Relaxed point defects in SrTa2N4 (Pnma)

Each is one defect in a periodic cell, named by the atoms that it adds and removes. Nearby atoms may have rearranged, and its site needn't be the most stable one. Unless it was free, the lattice is the bulk crystal's, which may come from another functional.

N in place of one Sr atom (N65Sr15Ta32, charge -3), loosely relaxed in r2SCAN+rVV10:
112
Lattice="-9.8513 -6.2679 0 9.8513 -6.2679 0 0 -6.2679 11.2655" pbc="T T T"
N -3.857 -8.609 0.222
N -3.847 -5.482 0.219
N 5.982 -5.463 0.243
N 5.96 -8.662 0.256
N -0.686 -11.771 0.816
N -0.713 -8.61 0.842
N -0.713 -5.48 0.835
N -0.683 -2.355 0.847
Ta -9.179 -7.003 1.128
Ta 0.677 -10.208 1.165
Ta -5.657 -8.607 1.183
Ta 4.19 -8.598 1.198
Ta 0.728 -7.051 1.211
Ta -5.643 -5.469 1.169
Ta 4.196 -5.476 1.191
Ta 0.721 -3.889 1.193
N 2.026 -11.752 1.617
N 2.036 -2.354 1.64
Sr -2.514 -10.196 1.721
N 2.011 -8.627 1.658
Sr -2.507 -7.052 1.732
Sr 7.34 -7.055 1.684
N 2.022 -5.486 1.668
Sr -2.51 -3.922 1.741
N -5.183 -7.052 2.449
N -5.182 -10.184 2.453
N 4.656 -10.194 2.456
N 4.674 -7.049 2.466
N -0.226 -7.052 3.14
N -0.244 -13.307 3.176
N -0.25 -10.208 3.164
N -0.248 -3.9 3.157
Sr 2.411 -10.19 3.887
N -2.914 -8.625 3.947
Sr -7.445 -7.044 3.869
Sr 2.405 -7.047 3.934
N -2.921 -5.483 3.927
Sr 2.43 -3.937 3.865
N -2.902 -11.756 3.986
N 6.957 -8.623 3.97
Ta 5.624 -10.196 4.45
Ta -0.723 -8.635 4.421
Ta 9.104 -8.645 4.404
Ta -4.223 -7.021 4.432
Ta -0.72 -11.788 4.45
Ta -4.195 -10.165 4.473
Ta 5.649 -7.038 4.468
Ta -0.766 -5.524 4.525
N 4.246 -11.753 4.795
N -5.634 -8.628 4.789
N 4.224 -8.613 4.796
N 4.24 -5.486 4.819
N 1.085 -11.755 5.393
N -8.732 -8.601 5.357
N 1.076 -8.614 5.417
N 1.06 -5.501 5.427
N -1.121 -7.091 5.694
N -1.109 -10.164 5.847
N -1.054 -3.897 5.798
N -1.102 -13.323 5.857
N 5.593 -10.176 6.437
N -4.262 -7.065 6.427
N -4.221 -13.332 6.463
N -4.217 -10.155 6.461
Ta -9.094 -10.043 6.696
Ta 0.695 -13.249 6.826
Ta -5.64 -11.778 6.825
Ta 4.37 -11.765 6.85
Ta 0.694 -10.143 6.799
Ta -5.651 -8.614 6.786
Ta 4.183 -8.639 6.8
Ta 0.6 -7.037 6.842
N 2.897 -13.31 7.259
N -6.953 -10.186 7.255
N 2.902 -10.183 7.257
N 2.885 -7.042 7.259
Sr -2.419 -11.73 7.39
Sr 7.442 -8.863 7.403
Sr -2.408 -8.287 7.438
N 0.255 -14.877 8.047
N -0.836 -6.098 8.028
N 0.235 -11.758 8.077
N 0.27 -8.677 8.092
N 0.39 -5.325 8.139
N -4.697 -11.752 8.812
N 5.132 -11.76 8.846
N -4.697 -8.605 8.826
N 5.155 -8.63 8.816
Sr 2.493 -14.883 9.516
Sr 2.493 -11.755 9.503
Sr -7.355 -11.748 9.546
Sr 2.494 -8.627 9.514
N -2.05 -13.31 9.645
N -2.05 -10.19 9.647
N -2.062 -16.385 9.75
Ta 9.08 -11.706 9.91
N -2.156 -7.176 9.992
Ta -0.718 -14.859 10.125
Ta -4.212 -13.345 10.069
Ta 5.638 -13.326 10.09
Ta -0.725 -11.716 10.126
Ta -4.22 -10.185 10.087
Ta 5.63 -10.211 10.084
Ta -0.729 -8.568 10.115
N 0.667 -16.429 10.441
N 0.692 -7.068 10.404
N 0.687 -13.311 10.454
N 0.696 -10.209 10.458
N -6.028 -13.321 11.039
N -6.044 -10.197 11.043
N 3.812 -10.187 11.047
N 3.802 -13.325 11.079

N in place of one Sr atom (N65Sr15Ta32, charge -5), loosely relaxed in r2SCAN+rVV10:
112
Lattice="-9.8513 -6.2679 0 9.8513 -6.2679 0 0 -6.2679 11.2655" pbc="T T T"
N -3.841 -8.61 0.184
N 6.004 -8.629 0.188
N -3.826 -5.476 0.201
N 6.012 -5.475 0.219
N -0.7 -11.752 0.716
N -0.724 -5.485 0.847
N -0.63 -8.612 0.859
N -0.63 -2.36 0.867
Ta 0.711 -10.193 1.097
Ta -5.619 -8.632 1.139
Ta 4.237 -8.523 1.139
Ta -9.151 -7.021 1.091
Ta -5.613 -5.444 1.137
Ta 4.192 -5.433 1.097
Ta 0.743 -7.053 1.217
Ta 0.741 -3.892 1.213
N 2.032 -11.754 1.613
N 2.045 -8.627 1.642
N 2.05 -2.343 1.638
Sr -2.483 -10.177 1.666
Sr -2.498 -7.063 1.715
Sr 7.362 -7.058 1.657
N 2.025 -5.488 1.719
Sr -2.499 -3.905 1.725
N -5.143 -10.179 2.446
N 4.689 -10.192 2.415
N -5.161 -7.054 2.411
N 4.716 -7.061 2.453
N -0.25 -13.304 3.172
N -0.246 -10.201 3.17
N -0.24 -7.05 3.17
N -0.245 -3.928 3.182
Sr 2.409 -10.187 3.848
Sr -7.445 -7.046 3.845
Sr 2.441 -7.036 3.898
N -2.895 -5.487 3.926
Sr 2.435 -3.935 3.898
N -2.884 -11.752 3.956
N -2.89 -8.614 3.954
N 6.955 -8.63 3.961
Ta -0.718 -11.723 4.435
Ta -4.178 -10.154 4.43
Ta 5.592 -10.193 4.422
Ta -0.711 -8.588 4.413
Ta 9.146 -8.589 4.425
Ta -4.264 -6.992 4.414
Ta 5.673 -7.042 4.426
Ta -0.823 -5.45 4.524
N 4.247 -11.755 4.727
N -5.63 -8.627 4.761
N 4.222 -8.616 4.763
N 4.263 -5.486 4.806
N 1.087 -11.746 5.385
N -8.759 -8.629 5.379
N 1.091 -8.594 5.379
N 1.098 -5.48 5.433
N -1.104 -13.347 5.846
N -1.103 -10.171 5.843
N -1.082 -7.05 5.801
N -1.08 -3.925 5.81
N -4.209 -13.348 6.436
N -4.207 -10.151 6.435
N 5.565 -10.186 6.417
N -4.284 -7.059 6.414
Ta 0.721 -13.341 6.801
Ta -5.604 -11.783 6.823
Ta -9.153 -10.23 6.793
Ta 0.716 -10.21 6.802
Ta 4.205 -8.658 6.762
Ta -5.641 -8.631 6.757
Ta 0.69 -7.061 6.773
Ta 4.349 -11.785 6.917
N 2.859 -13.353 7.189
N -6.954 -10.2 7.245
N 2.849 -10.14 7.191
N 2.899 -7.034 7.245
Sr -2.401 -11.753 7.383
Sr 7.445 -8.893 7.409
Sr -2.407 -8.342 7.413
N 0.272 -14.887 8.061
N 0.247 -11.753 8.053
N 0.261 -8.613 8.058
N 0.204 -5.482 8.094
N -4.668 -11.752 8.778
N 4.713 -11.755 8.826
N 5.183 -8.652 8.783
N -4.663 -8.585 8.787
N 7.012 -11.773 8.93
Sr 2.576 -14.85 9.489
Sr -7.392 -11.756 9.513
Sr 2.423 -11.755 9.524
Sr 2.565 -8.656 9.489
N -2.011 -13.287 9.616
N -2.004 -10.217 9.611
N -2.002 -16.146 9.934
Ta 5.805 -13.223 9.937
Ta 8.877 -11.759 9.863
Ta 5.822 -10.33 9.936
N -2.006 -7.364 9.977
Ta -0.579 -14.862 10.086
Ta -4.203 -13.392 10.05
Ta -0.76 -11.761 10.137
Ta -4.202 -10.163 10.062
Ta -0.59 -8.657 10.081
N 0.734 -16.423 10.395
N 0.726 -7.083 10.392
N 0.736 -13.264 10.483
N 0.741 -10.24 10.488
N -6.012 -13.327 10.995
N -6.017 -10.197 10.993
N 3.822 -13.302 11.07
N 3.814 -10.205 11.068

N in place of one Sr atom (N65Sr15Ta32, charge +2, atomic moments summing to 0.7 μB), loosely relaxed in r2SCAN+rVV10:
112
Lattice="-9.8513 -6.2679 0 9.8513 -6.2679 0 0 -6.2679 11.2655" pbc="T T T"
N -3.86 -8.622 0.202
N 6.002 -8.623 0.208
N -3.847 -5.512 0.201
N 6.004 -5.49 0.209
N -0.676 -11.771 0.783
N -0.669 -5.504 0.838
N -0.672 -2.355 0.839
N -0.664 -8.63 0.859
Ta -9.143 -7.035 1.101
Ta -5.684 -5.525 1.138
Ta 0.729 -10.203 1.154
Ta -5.636 -8.631 1.204
Ta 4.183 -8.55 1.151
Ta 0.756 -7.05 1.172
Ta 4.215 -5.467 1.199
Ta 0.734 -3.907 1.168
N 2.045 -11.764 1.643
N 2.039 -2.365 1.632
Sr -2.48 -10.203 1.708
N 2.05 -8.637 1.661
Sr -2.493 -7.079 1.711
Sr 7.341 -7.056 1.714
N 2.045 -5.494 1.66
Sr -2.467 -3.937 1.652
N 4.725 -10.192 2.434
N -5.151 -10.196 2.466
N 4.69 -7.077 2.48
N -5.177 -7.046 2.468
N -0.267 -13.338 3.203
N -0.239 -10.22 3.188
N -0.22 -7.066 3.172
N -0.286 -3.921 3.243
Sr 2.41 -10.208 3.924
Sr -7.442 -7.062 3.903
Sr 2.447 -7.078 3.937
N -2.868 -5.515 3.881
Sr 2.384 -3.942 3.897
N -2.898 -11.758 4.015
N -2.908 -8.636 3.979
N 6.985 -8.635 3.97
Ta 5.563 -10.18 4.187
Ta 9.078 -8.559 4.345
Ta -4.211 -10.161 4.423
Ta -4.188 -7.016 4.428
Ta -0.749 -5.606 4.351
Ta -0.719 -11.727 4.464
Ta -0.706 -8.672 4.471
Ta 5.677 -7.037 4.499
N -5.65 -8.634 4.772
N 4.242 -5.51 4.81
N 4.323 -11.678 4.866
N 4.333 -8.73 4.922
N 1.072 -11.771 5.424
N -8.886 -8.714 5.442
N 1.097 -8.64 5.421
N 1.01 -5.451 5.438
N -1.1 -7.086 5.786
N -1.14 -13.308 5.878
N -1.099 -10.166 5.872
N 8.491 -10.324 6.032
N 6.219 -10.577 6.408
N -4.274 -7.119 6.428
N -4.234 -13.298 6.494
N 7.431 -10.853 6.543
N -4.25 -10.169 6.459
Ta -5.619 -8.578 6.744
Ta 0.619 -13.325 6.815
Ta -5.582 -11.69 6.8
Ta 0.706 -10.167 6.826
Ta 0.607 -7.015 6.815
Ta 4.269 -11.84 6.919
Ta -8.995 -10.197 6.897
Ta 4.12 -8.489 6.923
N 2.924 -13.303 7.24
N 2.869 -7.052 7.246
N -7.014 -10.213 7.298
N 3.008 -10.197 7.268
Sr -2.42 -11.659 7.412
Sr -2.432 -8.378 7.418
Sr -2.418 -14.806 7.523
N 0.231 -14.901 8.094
N 0.239 -11.759 8.091
N 0.226 -8.627 8.087
N 0.252 -5.494 8.114
N -4.697 -11.758 8.81
N 5.115 -11.762 8.824
N 5.146 -8.658 8.759
N -4.695 -8.614 8.818
Sr 2.517 -14.875 9.502
Sr -7.369 -11.769 9.524
Sr 2.489 -11.752 9.54
Sr 2.481 -8.638 9.576
N -2.042 -16.419 9.734
N -2.038 -13.311 9.672
N -2.027 -10.194 9.675
N -2.046 -7.088 9.724
Ta 9.043 -11.772 9.972
Ta -0.673 -14.928 10.142
Ta -4.202 -13.279 10.113
Ta 5.654 -13.312 10.073
Ta -0.722 -11.792 10.106
Ta -4.245 -10.154 10.074
Ta 5.647 -10.198 10.071
Ta -0.715 -8.656 10.099
N 0.706 -16.44 10.435
N 0.716 -13.326 10.45
N 0.702 -7.069 10.414
N 0.711 -10.195 10.459
N -6.027 -10.197 11.048
N -6.03 -13.321 11.061
N 3.825 -13.329 11.07
N 3.837 -10.2 11.073

N in place of one Sr atom (N65Sr15Ta32, charge -2, atomic moments summing to 0.7 μB), loosely relaxed in r2SCAN+rVV10:
112
Lattice="-9.8513 -6.2679 0 9.8513 -6.2679 0 0 -6.2679 11.2655" pbc="T T T"
N -3.848 -8.579 0.222
N 5.98 -8.623 0.213
N -3.83 -5.453 0.209
N 6.011 -5.465 0.189
N -0.661 -11.756 0.768
N -0.671 -8.611 0.84
N -0.692 -5.485 0.829
N -0.646 -2.341 0.821
Ta -9.152 -7.006 1.073
Ta 0.713 -10.192 1.165
Ta -5.63 -8.572 1.192
Ta 4.205 -8.551 1.181
Ta 0.721 -7.03 1.205
Ta -5.642 -5.428 1.169
Ta 4.215 -5.438 1.167
Ta 0.74 -3.874 1.269
N 2.049 -11.733 1.617
N 2.04 -8.616 1.633
Sr -2.488 -10.183 1.682
Sr -2.5 -7.043 1.737
Sr 7.359 -7.043 1.688
N 2.046 -5.479 1.671
Sr -2.489 -3.899 1.721
N 2.05 -2.348 1.653
N -5.147 -10.18 2.445
N 4.681 -10.175 2.435
N -5.167 -7.034 2.441
N 4.7 -7.036 2.437
N -0.246 -13.295 3.181
N -0.224 -10.185 3.156
N -0.237 -7.028 3.17
N -0.218 -3.892 3.154
Sr 2.43 -10.188 3.888
Sr -7.447 -7.037 3.86
Sr 2.428 -7.032 3.894
N -2.892 -5.476 3.93
Sr 2.446 -3.925 3.921
N -2.88 -11.743 3.971
N -2.888 -8.603 3.974
N 6.965 -8.618 3.967
Ta -0.718 -11.788 4.446
Ta 5.634 -10.181 4.441
Ta -4.169 -10.149 4.445
Ta -0.69 -8.647 4.425
Ta 9.149 -8.637 4.424
Ta -4.235 -7.003 4.442
Ta 5.672 -7.036 4.456
Ta -0.807 -5.527 4.54
N 4.26 -11.741 4.773
N -5.621 -8.611 4.777
N 4.234 -8.599 4.769
N 4.263 -5.482 4.8
N 1.087 -11.745 5.413
N -8.75 -8.612 5.4
N 1.1 -8.606 5.395
N 1.095 -5.479 5.428
N -1.092 -10.152 5.835
N 8.776 -10.175 5.804
N -1.074 -7.04 5.811
N -1.098 -13.318 5.852
N -4.207 -13.327 6.446
N -4.214 -10.153 6.442
N 5.588 -10.16 6.429
N -4.26 -7.046 6.437
Ta 0.709 -13.309 6.819
Ta -5.613 -11.766 6.801
Ta -9.163 -10.173 6.782
Ta 0.727 -10.18 6.799
Ta -5.661 -8.622 6.771
Ta 4.198 -8.646 6.762
Ta 0.708 -7.011 6.79
Ta 4.372 -11.778 6.861
N 2.894 -13.307 7.243
N -6.944 -10.18 7.237
N 2.864 -10.142 7.221
N 2.9 -7.027 7.24
Sr -2.423 -8.432 7.346
Sr -2.421 -15.106 7.401
Sr -2.407 -11.737 7.381
N 0.243 -14.889 8.074
N 0.244 -11.745 8.078
N 0.226 -8.593 8.08
N 0.307 -5.474 8.097
N -4.676 -11.74 8.796
N 4.97 -11.666 8.834
N -4.682 -8.602 8.8
N 5.156 -8.604 8.804
N 7.466 -12.664 8.935
Sr 2.513 -14.871 9.502
Sr -7.342 -11.741 9.5
Sr 2.489 -11.742 9.5
Sr 2.559 -8.608 9.485
N -2.034 -13.301 9.636
N -1.986 -10.177 9.633
N -2.05 -16.343 9.785
Ta 9.1 -11.721 9.898
Ta 5.644 -13.353 10.037
N -2.053 -7.182 10.02
Ta -0.686 -14.922 10.107
Ta -4.218 -13.358 10.074
Ta -0.728 -11.842 10.11
Ta -4.222 -10.211 10.09
Ta 5.604 -10.227 10.056
Ta -0.548 -8.804 10.069
N 0.683 -16.441 10.405
N 0.734 -7.056 10.384
N 0.707 -13.294 10.451
N 0.751 -10.205 10.469
N -6.019 -13.313 11.031
N 3.82 -13.312 11.04
N -6.029 -10.193 11.017
N 3.823 -10.171 11.057

N in place of one Sr atom (N65Sr15Ta32, charge -4, atomic moments summing to 0.8 μB), loosely relaxed in r2SCAN+rVV10:
112
Lattice="-9.8513 -6.2679 0 9.8513 -6.2679 0 0 -6.2679 11.2655" pbc="T T T"
N -3.836 -8.605 0.19
N 6.006 -8.631 0.192
N -3.826 -5.473 0.199
N 6.023 -5.474 0.238
N -0.697 -11.752 0.722
N -0.708 -5.486 0.838
N -0.633 -8.61 0.853
N -0.628 -2.364 0.863
Ta 0.716 -10.19 1.101
Ta -5.618 -8.61 1.147
Ta 4.234 -8.519 1.149
Ta -9.148 -7.022 1.091
Ta -5.618 -5.433 1.14
Ta 4.211 -5.423 1.116
Ta 0.747 -7.047 1.214
Ta 0.746 -3.892 1.209
N 2.036 -11.753 1.608
N 2.051 -8.626 1.635
N 2.056 -2.345 1.63
Sr -2.481 -10.175 1.678
Sr -2.49 -7.057 1.709
Sr 7.368 -7.062 1.667
N 2.033 -5.488 1.708
Sr -2.491 -3.907 1.719
N -5.147 -10.179 2.446
N 4.692 -10.194 2.42
N -5.157 -7.055 2.418
N 4.714 -7.061 2.455
N -0.245 -13.304 3.17
N -0.241 -10.2 3.165
N -0.232 -7.052 3.165
N -0.237 -3.928 3.181
Sr -7.444 -7.049 3.844
Sr 2.411 -10.182 3.852
Sr 2.441 -7.032 3.899
N -2.895 -5.487 3.922
Sr 2.434 -3.935 3.904
N -2.883 -11.751 3.961
N -2.89 -8.61 3.953
N 6.958 -8.63 3.963
Ta -0.714 -11.716 4.435
Ta -4.179 -10.154 4.436
Ta 5.611 -10.17 4.415
Ta -0.705 -8.581 4.418
Ta 9.156 -8.585 4.426
Ta -4.244 -7.008 4.402
Ta 5.672 -7.033 4.434
Ta -0.82 -5.445 4.523
N 4.234 -11.755 4.73
N -5.626 -8.63 4.762
N 4.226 -8.614 4.766
N 4.266 -5.485 4.808
N 1.086 -11.744 5.389
N -8.756 -8.623 5.384
N 1.094 -8.593 5.384
N 1.097 -5.479 5.44
N -1.103 -13.347 5.85
N -1.102 -10.17 5.841
N -1.082 -7.051 5.796
N -1.08 -3.923 5.808
N -4.209 -13.346 6.441
N 5.567 -10.192 6.408
N -4.207 -10.149 6.44
N -4.286 -7.051 6.402
Ta 0.709 -13.348 6.802
Ta -5.607 -11.788 6.826
Ta 4.319 -11.792 6.812
Ta -9.161 -10.235 6.799
Ta 0.71 -10.211 6.804
Ta 4.207 -8.661 6.767
Ta -5.641 -8.64 6.76
Ta 0.686 -7.064 6.773
N 2.871 -13.339 7.199
N -6.955 -10.197 7.246
N 2.855 -10.147 7.197
N 2.9 -7.036 7.247
Sr -2.402 -11.747 7.38
Sr 7.443 -8.888 7.405
Sr -2.413 -8.321 7.416
N 0.265 -14.888 8.068
N 0.248 -11.752 8.057
N 0.254 -8.61 8.064
N 0.182 -5.481 8.098
N -4.669 -11.752 8.781
N 4.772 -11.734 8.818
N 5.189 -8.655 8.786
N -4.665 -8.587 8.788
N 6.814 -11.83 8.864
Sr 2.569 -14.861 9.492
Sr -7.397 -11.758 9.515
Sr 2.453 -11.757 9.515
Sr 2.563 -8.649 9.492
N -2.01 -13.296 9.624
N -2 -10.208 9.619
N -1.991 -16.211 9.915
Ta 8.881 -11.763 9.889
Ta 5.771 -13.263 9.973
Ta 5.791 -10.316 9.972
N -1.988 -7.306 9.976
Ta -0.592 -14.862 10.092
Ta -4.202 -13.392 10.054
Ta -0.742 -11.767 10.126
Ta -4.204 -10.18 10.065
Ta -0.6 -8.67 10.083
N 0.723 -16.43 10.396
N 0.717 -7.073 10.391
N 0.739 -13.271 10.471
N 0.748 -10.232 10.478
N -6.01 -13.329 11.001
N -6.016 -10.202 10.999
N 3.833 -13.307 11.059
N 3.834 -10.207 11.056

N in place of one Ta atom (N65Sr16Ta31, charge -2), loosely relaxed in r2SCAN+rVV10:
112
Lattice="-9.8513 -6.2679 0 9.8513 -6.2679 0 0 -6.2679 11.2655" pbc="T T T"
N -3.832 -8.608 0.202
N 6.047 -8.554 0.168
N 6.013 -5.457 0.218
N -4.061 -5.221 0.423
N -0.783 -11.739 0.802
N -0.748 -8.58 0.833
N -0.715 -5.465 0.823
N -0.693 -2.342 0.8
Ta 4.082 -8.559 1.037
Ta 0.759 -3.9 1.147
Ta 0.688 -10.223 1.194
Ta -5.672 -8.481 1.167
Ta -9.14 -7.019 1.179
Ta 0.664 -7.048 1.171
Ta 4.205 -5.394 1.211
N 2.013 -5.487 1.634
N 2.008 -2.349 1.649
N 1.818 -11.739 1.716
N 2.01 -8.608 1.666
Sr -2.612 -6.973 1.708
Sr 7.314 -7.021 1.723
N -4.477 -5.108 1.682
Sr -2.544 -10.141 1.764
Sr -2.378 -3.786 1.768
N 4.882 -10.235 2.198
N 4.664 -7.086 2.439
N -5.152 -10.278 2.492
N -5.103 -7.414 2.636
N -0.282 -13.334 3.177
N -0.289 -10.182 3.181
N -0.263 -7.053 3.185
N -0.221 -3.921 3.188
Sr 2.458 -10.239 3.83
Sr -7.386 -7.057 3.839
Sr 2.418 -7.072 3.878
Sr 2.424 -3.933 3.894
N -2.904 -11.791 4.008
N 6.956 -8.632 3.99
N -2.857 -5.525 4.045
N -2.866 -8.67 4.069
Ta -0.723 -11.749 4.442
Ta -0.719 -8.614 4.431
Ta -4.193 -7.098 4.406
Ta 5.624 -7.086 4.403
Ta -4.229 -10.229 4.485
Ta 5.689 -10.235 4.506
Ta 9.17 -8.607 4.452
Ta -0.7 -5.476 4.454
N 4.266 -11.746 4.767
N -5.63 -8.697 4.849
N 4.236 -8.693 4.76
N 4.214 -5.51 4.835
N 1.091 -11.761 5.382
N -8.748 -8.616 5.397
N 1.096 -8.645 5.393
N 1.1 -5.498 5.411
N -1.102 -13.327 5.852
N -1.097 -10.217 5.863
N 8.762 -10.192 5.858
N -1.083 -7.067 5.864
N -4.255 -13.353 6.438
N -4.239 -10.225 6.494
N 5.657 -10.192 6.454
N -4.266 -7.08 6.467
Ta 0.696 -13.314 6.797
Ta -5.659 -11.785 6.842
Ta 4.217 -11.807 6.807
Ta -9.142 -10.199 6.836
Ta 0.705 -10.19 6.786
Ta -5.641 -8.639 6.803
Ta 4.201 -8.64 6.775
Ta 0.705 -7.054 6.822
N 2.878 -13.314 7.237
N 2.905 -10.207 7.236
N -6.97 -10.202 7.286
N 2.891 -7.085 7.257
Sr -2.424 -14.891 7.38
Sr -2.444 -11.776 7.396
Sr 7.427 -11.774 7.37
Sr -2.425 -8.635 7.359
N 0.219 -14.885 8.062
N 0.243 -11.764 8.072
N 0.239 -8.634 8.071
N 0.25 -5.492 8.068
N 5.149 -11.711 8.773
N -4.676 -8.554 8.783
N 5.141 -8.631 8.784
N -4.704 -11.758 8.858
Sr 2.434 -14.837 9.427
Sr 2.499 -11.753 9.515
Sr 2.486 -8.648 9.475
N -2.036 -16.444 9.597
N -2.017 -10.19 9.631
N -2.02 -7.042 9.584
N -2.049 -13.285 9.66
Sr -7.309 -11.745 9.697
Ta -0.761 -14.87 10.122
Ta -4.341 -13.444 10.058
Ta 5.645 -13.374 10.08
Ta -0.744 -11.734 10.082
Ta 9.121 -11.736 10.094
Ta 5.615 -10.265 10.102
Ta -4.364 -10.147 10.07
Ta -0.733 -8.611 10.084
N 0.675 -13.323 10.446
N 0.707 -10.182 10.432
N 0.681 -7.029 10.439
N 0.663 -16.44 10.45
N -6.079 -9.97 10.889
N -6.041 -13.452 10.954
N 3.822 -13.325 10.989
N 3.814 -10.229 11.031

N in place of one Ta atom (N65Sr16Ta31, charge -4, atomic moments summing to 1.4 μB), loosely relaxed in r2SCAN+rVV10:
112
Lattice="-9.8513 -6.2679 0 9.8513 -6.2679 0 0 -6.2679 11.2655" pbc="T T T"
N -3.815 -5.482 0.244
N -3.815 -8.594 0.268
N 6.034 -8.636 0.268
N 6.047 -5.476 0.322
N -0.7 -11.76 0.835
N -0.684 -8.623 0.829
N -0.66 -5.493 0.813
N -0.681 -2.37 0.829
Ta 0.702 -10.159 1.189
Ta -5.606 -8.589 1.224
Ta 4.249 -8.584 1.216
Ta -9.142 -7.026 1.196
Ta 0.743 -7.02 1.184
Ta -5.61 -5.451 1.195
Ta 4.219 -5.451 1.154
Ta 0.736 -3.9 1.172
N 2.033 -11.761 1.646
N 2.036 -8.632 1.636
N 2.041 -2.352 1.633
Sr -2.472 -7.042 1.738
N 2.02 -5.491 1.684
Sr -2.475 -3.927 1.738
Sr -2.506 -10.181 1.787
Sr 7.35 -7.056 1.776
N 4.694 -10.185 2.44
N -5.156 -7.057 2.444
N -5.199 -10.18 2.454
N 4.66 -7.061 2.462
N -0.215 -13.337 3.16
N -0.227 -10.201 3.177
N -0.218 -7.078 3.156
N -0.224 -3.936 3.16
Sr 2.424 -10.186 3.898
N 6.957 -8.579 3.947
Sr 2.416 -7.051 3.909
Sr -7.423 -7.049 3.904
Sr 2.41 -3.917 3.899
N -2.926 -11.754 4.003
N -2.888 -8.661 3.956
N -2.862 -5.486 3.955
Ta -0.737 -11.643 4.524
Ta -4.24 -10.195 4.513
Ta 5.742 -10.126 4.491
Ta -0.711 -8.529 4.457
Ta 9.141 -8.492 4.473
Ta -4.105 -7.098 4.494
Ta 5.619 -7.028 4.499
Ta -0.729 -5.37 4.468
N 4.344 -11.76 4.728
N -5.647 -8.608 4.811
N 4.204 -8.642 4.811
N 4.202 -5.485 4.816
N -8.772 -8.627 5.407
N 1.075 -8.603 5.41
N 1.081 -5.479 5.418
N 1.054 -11.747 5.452
N 3.586 -11.737 5.733
N -1.134 -13.338 5.822
N -1.133 -10.194 5.832
N 8.739 -10.207 5.839
N -1.112 -7.063 5.839
N 5.727 -10.037 6.405
N -4.13 -7.208 6.407
N -4.235 -13.319 6.463
N -4.233 -10.198 6.466
Ta -5.697 -11.771 6.841
Ta -9.114 -10.226 6.842
Ta 4.241 -8.773 6.815
Ta -5.607 -8.482 6.816
Ta 0.713 -7.07 6.836
Ta 0.809 -13.37 6.865
Ta 0.808 -10.191 6.866
Sr 7.259 -11.762 7.326
N -7.005 -10.255 7.29
N 2.848 -6.995 7.281
Sr -2.395 -14.87 7.39
N 2.696 -13.633 7.39
Sr -2.441 -11.763 7.389
N 2.689 -9.883 7.395
Sr -2.396 -8.651 7.387
N 0.175 -14.93 8.096
N 0.268 -11.759 8.093
N 0.169 -8.578 8.099
N 0.213 -5.487 8.098
N -4.69 -11.758 8.831
N -4.669 -8.638 8.853
N 5.182 -8.613 8.851
N 5.313 -11.766 8.96
Sr 2.734 -11.76 9.176
Sr -7.358 -11.76 9.542
Sr 2.501 -14.921 9.561
N -2.017 -10.199 9.648
Sr 2.499 -8.597 9.561
N -2.028 -16.453 9.655
N -2.003 -13.313 9.652
N -2.029 -7.063 9.663
Ta -0.711 -14.914 10.087
Ta -4.221 -13.357 10.101
Ta 5.657 -13.333 10.093
Ta -0.608 -11.791 10.067
Ta 9.124 -11.787 10.089
Ta -4.217 -10.215 10.093
Ta 5.666 -10.232 10.1
Ta -0.712 -8.665 10.086
N 0.734 -13.327 10.429
N 0.732 -10.186 10.426
N 0.684 -7.043 10.45
N 0.692 -16.467 10.451
N -6.01 -13.323 11.047
N 3.842 -13.314 11.039
N -6.012 -10.211 11.049
N 3.84 -10.222 11.032
